Relaxed structures from a DFT study of these cases:
- Al on Ti's site in TiSi2 (Cmcm)
- Al on Si's site in TiSi2 (Cmcm)

They can include metastable forms and reference structures, such as a clean host or a free molecule. Learned potentials proposed many of the starting structures, and made any amorphous part.

A periodic cell (AlSi144Ti71), relaxed in r2SCAN:
216
Lattice="-10.5825 0 -10.6963 10.5825 0 -10.6963 10.5825 -13.5139 0" pbc="T T T"
Ti 7.056 -12.122 -18.719
Ti 10.583 -12.121 -18.719
Si 5.291 -10.129 -18.719
Si 8.819 -10.132 -18.719
Si 3.536 -7.526 -18.719
Si 7.056 -7.545 -18.719
Al 1.764 -5.412 -18.719
Ti 5.304 -5.355 -18.719
Si 3.545 -3.387 -18.719
Si -1.762 -0.801 -18.719
Si 1.764 -0.769 -18.719
Si 8.819 -12.732 -16.938
Si 12.346 -12.721 -16.932
Si 7.055 -10.14 -16.935
Si 10.583 -10.141 -16.935
Ti 5.295 -8.153 -16.934
Ti 8.821 -8.153 -16.937
Si 3.548 -5.955 -16.923
Si 7.061 -5.971 -16.932
Si 1.764 -3.41 -16.928
Si 5.302 -3.385 -16.931
Ti 0.006 -1.413 -16.941
Ti 3.522 -1.413 -16.941
Ti 3.527 -12.117 -15.154
Ti 7.056 -12.121 -15.154
Ti 10.583 -12.122 -15.154
Ti 14.11 -12.122 -15.154
Si 5.293 -10.133 -15.152
Si 8.82 -10.133 -15.153
Si 12.346 -10.131 -15.152
Si -0.003 -7.546 -15.152
Si 3.53 -7.546 -15.152
Si 7.057 -7.549 -15.151
Si 10.583 -7.547 -15.154
Ti 8.82 -5.362 -15.154
Si -3.53 -3.372 -15.151
Si 7.057 -3.372 -15.151
Si -5.292 -0.785 -15.154
Si -1.761 -0.792 -15.154
Si 1.764 -0.796 -15.154
Si 5.289 -0.792 -15.154
Ti -1.774 -5.364 -15.142
Ti 1.764 -5.361 -15.145
Ti 5.302 -5.364 -15.142
Si -0.005 -3.378 -15.144
Si 3.533 -3.378 -15.144
Si 5.291 -12.726 -13.37
Si 8.819 -12.726 -13.371
Si 12.346 -12.727 -13.372
Si 15.873 -12.726 -13.371
Si 3.527 -10.14 -13.372
Si 7.055 -10.143 -13.37
Si 10.583 -10.14 -13.369
Si 14.109 -10.14 -13.369
Ti 5.291 -8.154 -13.37
Ti 8.819 -8.154 -13.371
Ti 1.764 -8.15 -13.371
Ti 12.346 -8.15 -13.37
Si -0.005 -5.973 -13.366
Si 3.533 -5.973 -13.366
Si 7.055 -5.971 -13.37
Si 10.577 -5.973 -13.375
Si -1.764 -3.38 -13.369
Si 1.764 -3.377 -13.371
Si 5.291 -3.38 -13.369
Si 8.819 -3.38 -13.372
Ti -3.528 -1.391 -13.37
Ti 0 -1.391 -13.367
Ti 3.528 -1.391 -13.367
Ti 7.055 -1.391 -13.37
Ti 0 -12.122 -11.587
Ti 3.527 -12.122 -11.587
Ti 7.054 -12.121 -11.587
Ti 10.583 -12.117 -11.587
Ti 14.11 -12.117 -11.587
Ti 17.639 -12.121 -11.587
Si -1.763 -10.133 -11.588
Si 1.764 -10.131 -11.589
Si 5.29 -10.133 -11.588
Si 8.817 -10.133 -11.588
Si 12.346 -10.122 -11.579
Si 15.875 -10.133 -11.588
Si -3.526 -7.549 -11.589
Si 0 -7.547 -11.587
Si 3.527 -7.547 -11.587
Si 7.053 -7.549 -11.589
Si 10.58 -7.546 -11.589
Si 14.113 -7.546 -11.589
Ti -5.281 -5.364 -11.599
Ti -1.762 -5.362 -11.587
Ti 1.764 -5.36 -11.594
Ti 5.29 -5.362 -11.587
Ti 8.808 -5.364 -11.599
Ti 12.346 -5.361 -11.596
Si -3.525 -3.372 -11.59
Si 0.001 -3.372 -11.587
Si 3.527 -3.372 -11.587
Si 7.053 -3.372 -11.59
Si 10.577 -3.378 -11.596
Si -8.819 -0.796 -11.586
Si -5.294 -0.792 -11.587
Si -1.763 -0.785 -11.587
Si 1.764 -0.785 -11.586
Si 5.29 -0.785 -11.587
Si 8.821 -0.792 -11.587
Si 1.764 -12.721 -9.809
Si 5.291 -12.732 -9.803
Si 8.82 -12.724 -9.805
Si 12.346 -12.722 -9.805
Si 15.873 -12.724 -9.805
Si 19.402 -12.732 -9.803
Si 0 -10.141 -9.805
Si 3.527 -10.141 -9.805
Si 7.055 -10.14 -9.806
Si 10.581 -10.136 -9.803
Si 14.112 -10.136 -9.803
Si 17.638 -10.14 -9.806
Ti -1.761 -8.153 -9.804
Ti 1.764 -8.152 -9.804
Ti 5.289 -8.153 -9.804
Ti 8.815 -8.153 -9.807
Ti 15.878 -8.153 -9.807
Ti 12.346 -8.139 -9.804
Si -3.521 -5.971 -9.809
Si 0 -5.969 -9.806
Si 3.527 -5.969 -9.806
Si 7.049 -5.971 -9.809
Si 10.562 -5.955 -9.818
Si 14.13 -5.955 -9.818
Si -5.28 -3.385 -9.809
Si -1.762 -3.38 -9.805
Si 1.764 -3.381 -9.804
Si 5.289 -3.38 -9.805
Si 8.808 -3.385 -9.809
Si 12.346 -3.41 -9.812
Ti -7.061 -1.413 -9.799
Ti -3.523 -1.392 -9.806
Ti 0.001 -1.393 -9.804
Ti 3.526 -1.393 -9.804
Ti 7.051 -1.392 -9.806
Ti 10.588 -1.413 -9.799
Ti 3.527 -12.121 -8.022
Ti 7.054 -12.122 -8.022
Ti 10.583 -12.116 -8.022
Ti 14.109 -12.116 -8.022
Si 1.764 -10.133 -8.022
Si 5.291 -10.132 -8.022
Si 8.819 -10.129 -8.022
Si 12.346 -10.121 -8.022
Si 0 -7.544 -8.022
Si 3.528 -7.544 -8.022
Si 7.054 -7.545 -8.022
Si 10.574 -7.526 -8.022
Ti -1.767 -5.36 -8.022
Ti 1.764 -5.362 -8.022
Ti 5.294 -5.36 -8.022
Ti 8.806 -5.355 -8.022
Si -3.525 -3.367 -8.022
Si 0 -3.373 -8.022
Si 3.527 -3.373 -8.022
Si 7.053 -3.367 -8.022
Si 10.565 -3.387 -8.022
Si -5.293 -0.801 -8.022
Si -1.762 -0.785 -8.022
Si 1.764 -0.785 -8.022
Si 5.289 -0.785 -8.022
Si 5.291 -12.732 -6.242
Si 8.82 -12.724 -6.239
Si 12.346 -12.722 -6.24
Si 15.873 -12.724 -6.239
Si 3.527 -10.141 -6.239
Si 7.055 -10.14 -6.239
Si 10.581 -10.136 -6.241
Si 14.112 -10.136 -6.241
Ti 1.764 -8.152 -6.241
Ti 5.289 -8.153 -6.241
Ti 8.815 -8.153 -6.237
Ti 12.346 -8.139 -6.24
Si 0 -5.969 -6.239
Si 3.527 -5.969 -6.239
Si 7.049 -5.971 -6.235
Si 10.562 -5.955 -6.227
Si -1.762 -3.38 -6.239
Si 1.764 -3.381 -6.24
Si 5.289 -3.38 -6.239
Si 8.808 -3.385 -6.235
Ti -3.523 -1.392 -6.238
Ti 0.001 -1.393 -6.24
Ti 3.526 -1.393 -6.24
Ti 7.051 -1.392 -6.238
Ti 7.054 -12.121 -4.457
Ti 10.583 -12.117 -4.457
Si 5.29 -10.133 -4.457
Si 8.817 -10.133 -4.456
Si 12.346 -10.122 -4.465
Si 3.527 -7.547 -4.458
Si 7.053 -7.549 -4.455
Ti 1.764 -5.36 -4.451
Ti 5.29 -5.362 -4.458
Si 0.001 -3.372 -4.458
Si 3.527 -3.372 -4.458
Si -1.763 -0.785 -4.457
Si 1.764 -0.785 -4.458
Si 8.819 -12.726 -2.673
Si 12.346 -12.727 -2.673
Si 7.055 -10.143 -2.674
Si 10.583 -10.14 -2.675
Ti 5.291 -8.154 -2.675
Ti 8.819 -8.154 -2.674
Si 3.533 -5.973 -2.678
Si 7.055 -5.971 -2.674
Si 1.764 -3.377 -2.673
Si 5.291 -3.38 -2.676
Ti 0 -1.391 -2.678
Ti 3.528 -1.391 -2.678
Si 3.533 -3.378 -0.9

A periodic cell (AlSi143Ti72), relaxed in r2SCAN:
216
Lattice="-10.5825 0 -10.6963 10.5825 0 -10.6963 10.5825 -13.5139 0" pbc="T T T"
Si 1.764 -3.36 -20.508
Ti 7.054 -12.119 -18.719
Ti 10.576 -12.122 -18.719
Si 5.291 -10.129 -18.719
Si 8.823 -10.137 -18.719
Si 3.527 -7.537 -18.719
Si 7.055 -7.545 -18.719
Ti 5.291 -5.359 -18.719
Ti 1.764 -5.34 -18.719
Si 0 -3.341 -18.719
Si 3.528 -3.341 -18.719
Al 1.764 -1.009 -18.719
Si -1.748 -0.779 -18.719
Si 12.346 -12.799 -16.961
Si 8.816 -12.724 -16.93
Si 7.056 -10.139 -16.937
Si 10.586 -10.149 -16.936
Ti 8.819 -8.153 -16.935
Ti 5.29 -8.149 -16.936
Si 3.526 -5.962 -16.935
Si 7.055 -5.969 -16.936
Si 1.764 -3.36 -16.929
Si 5.294 -3.382 -16.931
Ti -0.043 -1.392 -16.876
Ti 3.571 -1.392 -16.876
Ti 3.527 -12.118 -15.156
Ti 7.053 -12.117 -15.152
Si 1.764 -10.129 -15.154
Si 5.291 -10.129 -15.154
Si 8.82 -10.132 -15.153
Si 12.346 -10.134 -15.155
Si 0.001 -7.542 -15.154
Si 3.527 -7.542 -15.154
Si 7.055 -7.546 -15.153
Si 10.583 -7.549 -15.153
Ti -1.765 -5.366 -15.151
Ti 5.292 -5.366 -15.151
Ti 8.819 -5.364 -15.155
Si 7.056 -3.375 -15.153
Si -5.29 -0.787 -15.156
Ti 10.586 -12.123 -15.15
Ti 14.106 -12.123 -15.15
Ti 1.764 -5.362 -15.149
Si -0.003 -3.376 -15.145
Si 3.531 -3.376 -15.145
Si -1.777 -0.787 -15.14
Si 1.764 -0.786 -15.137
Si 5.305 -0.787 -15.14
Si 5.291 -12.72 -13.373
Si 8.819 -12.72 -13.367
Si 12.346 -12.723 -13.363
Si 15.873 -12.72 -13.367
Si 3.527 -10.141 -13.37
Si 7.055 -10.138 -13.37
Si 10.583 -10.141 -13.371
Si 14.11 -10.141 -13.371
Ti 1.764 -8.152 -13.371
Ti 5.291 -8.151 -13.371
Ti 8.819 -8.151 -13.37
Ti 12.346 -8.152 -13.37
Si 0 -5.97 -13.368
Si 3.527 -5.97 -13.368
Si 7.055 -5.97 -13.37
Si 10.583 -5.97 -13.373
Si -1.765 -3.385 -13.367
Si 1.764 -3.383 -13.366
Si 5.292 -3.385 -13.367
Si 8.818 -3.385 -13.374
Ti -3.528 -1.396 -13.37
Ti -0.002 -1.395 -13.361
Ti 3.53 -1.395 -13.361
Ti 7.055 -1.396 -13.37
Ti 0.004 -12.123 -11.591
Ti 3.524 -12.123 -11.591
Ti 7.057 -12.117 -11.589
Ti 10.583 -12.118 -11.584
Ti 14.11 -12.118 -11.584
Ti 17.635 -12.117 -11.589
Si -1.762 -10.132 -11.587
Si 1.764 -10.134 -11.586
Si 5.29 -10.132 -11.587
Si 8.819 -10.129 -11.587
Si 12.346 -10.129 -11.586
Si 15.873 -10.129 -11.587
Si -3.527 -7.546 -11.587
Si 0 -7.549 -11.587
Si 3.527 -7.549 -11.587
Si 7.055 -7.546 -11.587
Si 10.583 -7.542 -11.587
Si 14.109 -7.542 -11.587
Ti -5.29 -5.366 -11.589
Ti -1.764 -5.364 -11.586
Ti 1.764 -5.365 -11.585
Ti 5.291 -5.364 -11.586
Ti 8.818 -5.366 -11.589
Ti 12.346 -5.362 -11.591
Si -3.527 -3.375 -11.588
Si 0 -3.376 -11.585
Si 3.528 -3.376 -11.585
Si 7.054 -3.375 -11.588
Si 10.579 -3.376 -11.596
Si -8.819 -0.786 -11.604
Si -5.278 -0.787 -11.601
Si -1.765 -0.787 -11.585
Si 1.764 -0.788 -11.583
Si 5.292 -0.787 -11.585
Si 8.805 -0.787 -11.601
Ti -7.012 -1.392 -9.865
Ti 10.539 -1.392 -9.865
Si 1.764 -12.799 -9.779
Si 5.294 -12.724 -9.811
Si 8.82 -12.725 -9.803
Si 12.346 -12.725 -9.803
Si 15.873 -12.725 -9.803
Si 19.398 -12.724 -9.811
Si 0.004 -10.149 -9.805
Si 3.524 -10.149 -9.805
Si 7.054 -10.139 -9.804
Si 10.583 -10.137 -9.804
Si 14.11 -10.137 -9.804
Si 17.638 -10.139 -9.804
Ti -1.764 -8.153 -9.805
Ti 1.764 -8.152 -9.805
Ti 5.291 -8.153 -9.805
Ti 8.82 -8.149 -9.804
Ti 12.346 -8.147 -9.803
Ti 15.873 -8.149 -9.804
Si -3.528 -5.969 -9.804
Si 0 -5.974 -9.804
Si 3.528 -5.974 -9.804
Si 7.055 -5.969 -9.804
Si 10.584 -5.962 -9.805
Si 14.108 -5.962 -9.805
Si -5.289 -3.382 -9.81
Si -1.765 -3.383 -9.804
Si 1.764 -3.384 -9.803
Si 5.292 -3.383 -9.804
Si 8.816 -3.382 -9.81
Ti -3.526 -1.392 -9.803
Ti -0.001 -1.395 -9.804
Ti 3.528 -1.395 -9.804
Ti 7.054 -1.392 -9.803
Ti 3.534 -12.122 -8.022
Ti 7.056 -12.119 -8.022
Ti 10.583 -12.118 -8.022
Ti 14.11 -12.118 -8.022
Si 1.764 -10.143 -8.022
Si 5.287 -10.137 -8.022
Si 8.819 -10.129 -8.022
Si 12.346 -10.128 -8.022
Si 0 -7.552 -8.022
Si 3.527 -7.552 -8.022
Si 7.055 -7.545 -8.022
Si 10.583 -7.537 -8.022
Ti -1.764 -5.364 -8.022
Ti 1.764 -5.365 -8.022
Ti 5.292 -5.364 -8.022
Ti 8.819 -5.359 -8.022
Si -3.529 -3.373 -8.022
Si -0.001 -3.376 -8.022
Si 3.528 -3.376 -8.022
Si 7.057 -3.373 -8.022
Si -5.307 -0.779 -8.022
Si -1.764 -0.788 -8.022
Si 1.764 -0.789 -8.022
Si 5.292 -0.788 -8.022
Si 5.294 -12.724 -6.233
Si 8.82 -12.725 -6.241
Si 12.346 -12.725 -6.242
Si 15.873 -12.725 -6.241
Si 3.524 -10.149 -6.24
Si 7.054 -10.139 -6.241
Si 10.583 -10.137 -6.24
Si 14.11 -10.137 -6.24
Ti 1.764 -8.152 -6.24
Ti 5.291 -8.153 -6.239
Ti 8.82 -8.149 -6.24
Ti 12.346 -8.147 -6.241
Si 0 -5.974 -6.241
Si 3.528 -5.974 -6.241
Si 7.055 -5.969 -6.24
Si 10.584 -5.962 -6.239
Si -1.765 -3.383 -6.241
Si 1.764 -3.384 -6.241
Si 5.292 -3.383 -6.241
Si 8.816 -3.382 -6.235
Ti -3.526 -1.392 -6.241
Ti -0.001 -1.395 -6.241
Ti 3.528 -1.395 -6.241
Ti 7.054 -1.392 -6.241
Ti 7.057 -12.117 -4.456
Ti 10.583 -12.118 -4.46
Si 5.29 -10.132 -4.457
Si 8.819 -10.129 -4.458
Si 3.527 -7.549 -4.457
Si 7.055 -7.546 -4.457
Ti 1.764 -5.365 -4.46
Ti 5.291 -5.364 -4.459
Si 0 -3.376 -4.46
Si 3.528 -3.376 -4.46
Si 7.054 -3.375 -4.457
Si -1.765 -0.787 -4.459
Si 1.764 -0.788 -4.461
Si 8.819 -12.72 -2.677
Si 12.346 -12.723 -2.682
Si 7.055 -10.138 -2.674
Si 10.583 -10.141 -2.674
Ti 5.291 -8.151 -2.674
Ti 8.819 -8.151 -2.674
Si 3.527 -5.97 -2.677
Si 7.055 -5.97 -2.674
Si 1.764 -3.383 -2.679
Si 5.292 -3.385 -2.677
Ti -0.002 -1.395 -2.683
Ti 3.53 -1.395 -2.683
Si 3.531 -3.376 -0.9

A periodic cell (AlSi143Ti72), relaxed in r2SCAN:
216
Lattice="-10.5825 0 -10.6963 10.5825 0 -10.6963 10.5825 -13.5139 0" pbc="T T T"
Ti 7.053 -12.118 -18.719
Ti 10.58 -12.121 -18.719
Si 5.291 -10.127 -18.719
Si 8.819 -10.133 -18.719
Si 3.528 -7.528 -18.719
Si 7.057 -7.538 -18.719
Ti 1.721 -5.39 -18.719
Ti 5.334 -5.39 -18.719
Si -0.002 -3.373 -18.719
Al 3.528 -3.366 -18.719
Si -1.766 -0.787 -18.719
Si 1.789 -0.837 -18.719
Si 3.528 -5.924 -16.95
Si 8.817 -12.724 -16.936
Si 12.345 -12.744 -16.945
Si 7.055 -10.138 -16.936
Si 10.583 -10.142 -16.937
Ti 8.822 -8.153 -16.936
Ti 5.291 -8.149 -16.935
Si 7.066 -5.97 -16.929
Si 1.748 -3.385 -16.92
Si 5.307 -3.385 -16.92
Ti -0.007 -1.392 -16.934
Ti 3.528 -1.366 -16.889
Ti 3.528 -12.119 -15.154
Ti 7.054 -12.119 -15.154
Ti 10.582 -12.12 -15.155
Ti 14.11 -12.123 -15.153
Si 1.764 -10.128 -15.155
Si 5.291 -10.128 -15.155
Si 8.819 -10.132 -15.154
Si 12.347 -10.133 -15.154
Si -0.002 -7.549 -15.152
Si 3.528 -7.527 -15.163
Si 7.057 -7.549 -15.152
Si 10.584 -7.548 -15.153
Ti -1.767 -5.363 -15.151
Ti 8.822 -5.363 -15.151
Si -3.528 -3.374 -15.154
Si -0.002 -3.374 -15.152
Si 7.057 -3.374 -15.152
Si -5.291 -0.786 -15.153
Si -1.765 -0.786 -15.153
Ti 1.76 -5.366 -15.145
Ti 5.295 -5.366 -15.145
Si 3.528 -3.377 -15.148
Si 1.755 -0.785 -15.144
Si 5.3 -0.785 -15.144
Si 5.292 -12.72 -13.372
Si 8.819 -12.724 -13.37
Si 12.345 -12.72 -13.368
Si 15.875 -12.72 -13.368
Si 3.528 -10.141 -13.37
Si 7.054 -10.141 -13.37
Si 10.583 -10.141 -13.371
Si 14.11 -10.141 -13.37
Ti 1.766 -8.152 -13.372
Ti 5.289 -8.152 -13.372
Ti 8.819 -8.153 -13.37
Ti 12.348 -8.152 -13.369
Si -0.001 -5.972 -13.369
Si 3.528 -5.969 -13.367
Si 7.056 -5.972 -13.369
Si 10.582 -5.972 -13.371
Si -1.764 -3.383 -13.37
Si 1.763 -3.384 -13.367
Si 5.292 -3.384 -13.367
Si 8.819 -3.383 -13.37
Ti -3.525 -1.394 -13.373
Ti -0.002 -1.394 -13.368
Ti 3.528 -1.394 -13.367
Ti 7.057 -1.394 -13.368
Ti 0 -12.12 -11.586
Ti 3.528 -12.123 -11.587
Ti 7.055 -12.12 -11.586
Ti 10.583 -12.119 -11.587
Ti 14.11 -12.119 -11.587
Ti 17.637 -12.119 -11.587
Si -1.764 -10.132 -11.587
Si 1.764 -10.133 -11.587
Si 5.291 -10.133 -11.587
Si 8.819 -10.132 -11.587
Si 12.347 -10.128 -11.586
Si 15.873 -10.128 -11.586
Si -3.526 -7.549 -11.589
Si 0.002 -7.548 -11.588
Si 3.528 -7.548 -11.587
Si 7.053 -7.548 -11.588
Si 10.581 -7.549 -11.589
Si 14.11 -7.527 -11.578
Ti -5.287 -5.366 -11.596
Ti -1.761 -5.363 -11.59
Ti 1.763 -5.363 -11.586
Ti 5.292 -5.363 -11.586
Ti 8.816 -5.363 -11.59
Ti 12.342 -5.366 -11.596
Si -3.525 -3.374 -11.589
Si 0 -3.374 -11.587
Si 3.528 -3.374 -11.586
Si 7.055 -3.374 -11.587
Si 10.58 -3.374 -11.589
Si -8.827 -0.785 -11.597
Si -5.283 -0.785 -11.597
Si -1.763 -0.786 -11.588
Si 1.764 -0.786 -11.587
Si 5.291 -0.786 -11.587
Si 8.818 -0.786 -11.588
Ti -7.055 -1.366 -9.851
Si 1.763 -12.744 -9.796
Si 5.292 -12.744 -9.796
Si 8.82 -12.724 -9.805
Si 12.347 -12.724 -9.804
Si 15.873 -12.724 -9.804
Si 19.4 -12.724 -9.805
Si 0.001 -10.142 -9.804
Si 3.528 -10.145 -9.804
Si 7.054 -10.142 -9.804
Si 10.583 -10.138 -9.805
Si 14.11 -10.135 -9.805
Si 17.637 -10.138 -9.805
Ti -1.761 -8.153 -9.805
Ti 1.765 -8.154 -9.805
Ti 5.29 -8.154 -9.805
Ti 8.816 -8.153 -9.805
Ti 12.347 -8.149 -9.806
Ti 15.873 -8.149 -9.806
Si -3.517 -5.97 -9.812
Si 0.002 -5.971 -9.805
Si 3.528 -5.972 -9.805
Si 7.053 -5.971 -9.805
Si 10.572 -5.97 -9.812
Si 14.11 -5.924 -9.79
Si -5.276 -3.385 -9.82
Si -1.76 -3.382 -9.805
Si 1.765 -3.383 -9.805
Si 5.29 -3.383 -9.805
Si 8.815 -3.382 -9.805
Si 12.331 -3.385 -9.82
Ti -3.52 -1.392 -9.807
Ti 0.003 -1.393 -9.806
Ti 3.528 -1.393 -9.805
Ti 7.052 -1.393 -9.806
Ti 10.575 -1.392 -9.807
Ti 3.528 -12.124 -8.022
Ti 7.057 -12.121 -8.022
Ti 10.585 -12.118 -8.022
Ti 14.11 -12.117 -8.022
Si 1.763 -10.136 -8.022
Si 5.292 -10.136 -8.022
Si 8.819 -10.133 -8.022
Si 12.346 -10.127 -8.022
Si 0.002 -7.547 -8.022
Si 3.528 -7.548 -8.022
Si 7.053 -7.547 -8.022
Si 10.581 -7.538 -8.022
Ti -1.758 -5.362 -8.022
Ti 1.765 -5.363 -8.022
Ti 5.29 -5.363 -8.022
Ti 8.813 -5.362 -8.022
Si -3.526 -3.373 -8.022
Si 0.003 -3.373 -8.022
Si 3.528 -3.373 -8.022
Si 7.052 -3.373 -8.022
Si -5.317 -0.837 -8.022
Si -1.761 -0.787 -8.022
Si 1.765 -0.786 -8.022
Si 5.29 -0.786 -8.022
Si 5.292 -12.744 -6.248
Si 8.82 -12.724 -6.239
Si 12.347 -12.724 -6.24
Si 15.873 -12.724 -6.24
Si 3.528 -10.145 -6.24
Si 7.054 -10.142 -6.241
Si 10.583 -10.138 -6.24
Si 14.11 -10.135 -6.24
Ti 1.765 -8.154 -6.24
Ti 5.29 -8.154 -6.24
Ti 8.816 -8.153 -6.239
Ti 12.347 -8.149 -6.238
Si 0.002 -5.971 -6.24
Si 3.528 -5.972 -6.24
Si 7.053 -5.971 -6.24
Si 10.572 -5.97 -6.232
Si -1.76 -3.382 -6.24
Si 1.765 -3.383 -6.24
Si 5.29 -3.383 -6.24
Si 8.815 -3.382 -6.24
Ti -3.52 -1.392 -6.238
Ti 0.003 -1.393 -6.239
Ti 3.528 -1.393 -6.24
Ti 7.052 -1.393 -6.239
Ti 7.055 -12.12 -4.458
Ti 10.583 -12.119 -4.457
Si 5.291 -10.133 -4.457
Si 8.819 -10.132 -4.457
Si 3.528 -7.548 -4.457
Si 7.053 -7.548 -4.457
Ti 1.763 -5.363 -4.458
Ti 5.292 -5.363 -4.458
Si 0 -3.374 -4.457
Si 3.528 -3.374 -4.459
Si -1.763 -0.786 -4.457
Si 1.764 -0.786 -4.457
Si 8.819 -12.724 -2.674
Si 12.345 -12.72 -2.676
Si 7.054 -10.141 -2.674
Si 10.583 -10.141 -2.674
Ti 5.289 -8.152 -2.673
Ti 8.819 -8.153 -2.674
Si 3.528 -5.969 -2.677
Si 7.056 -5.972 -2.675
Si 1.763 -3.384 -2.678
Si 5.292 -3.384 -2.678
Ti -0.002 -1.394 -2.677
Ti 3.528 -1.394 -2.678
Si 3.528 -3.377 -0.896
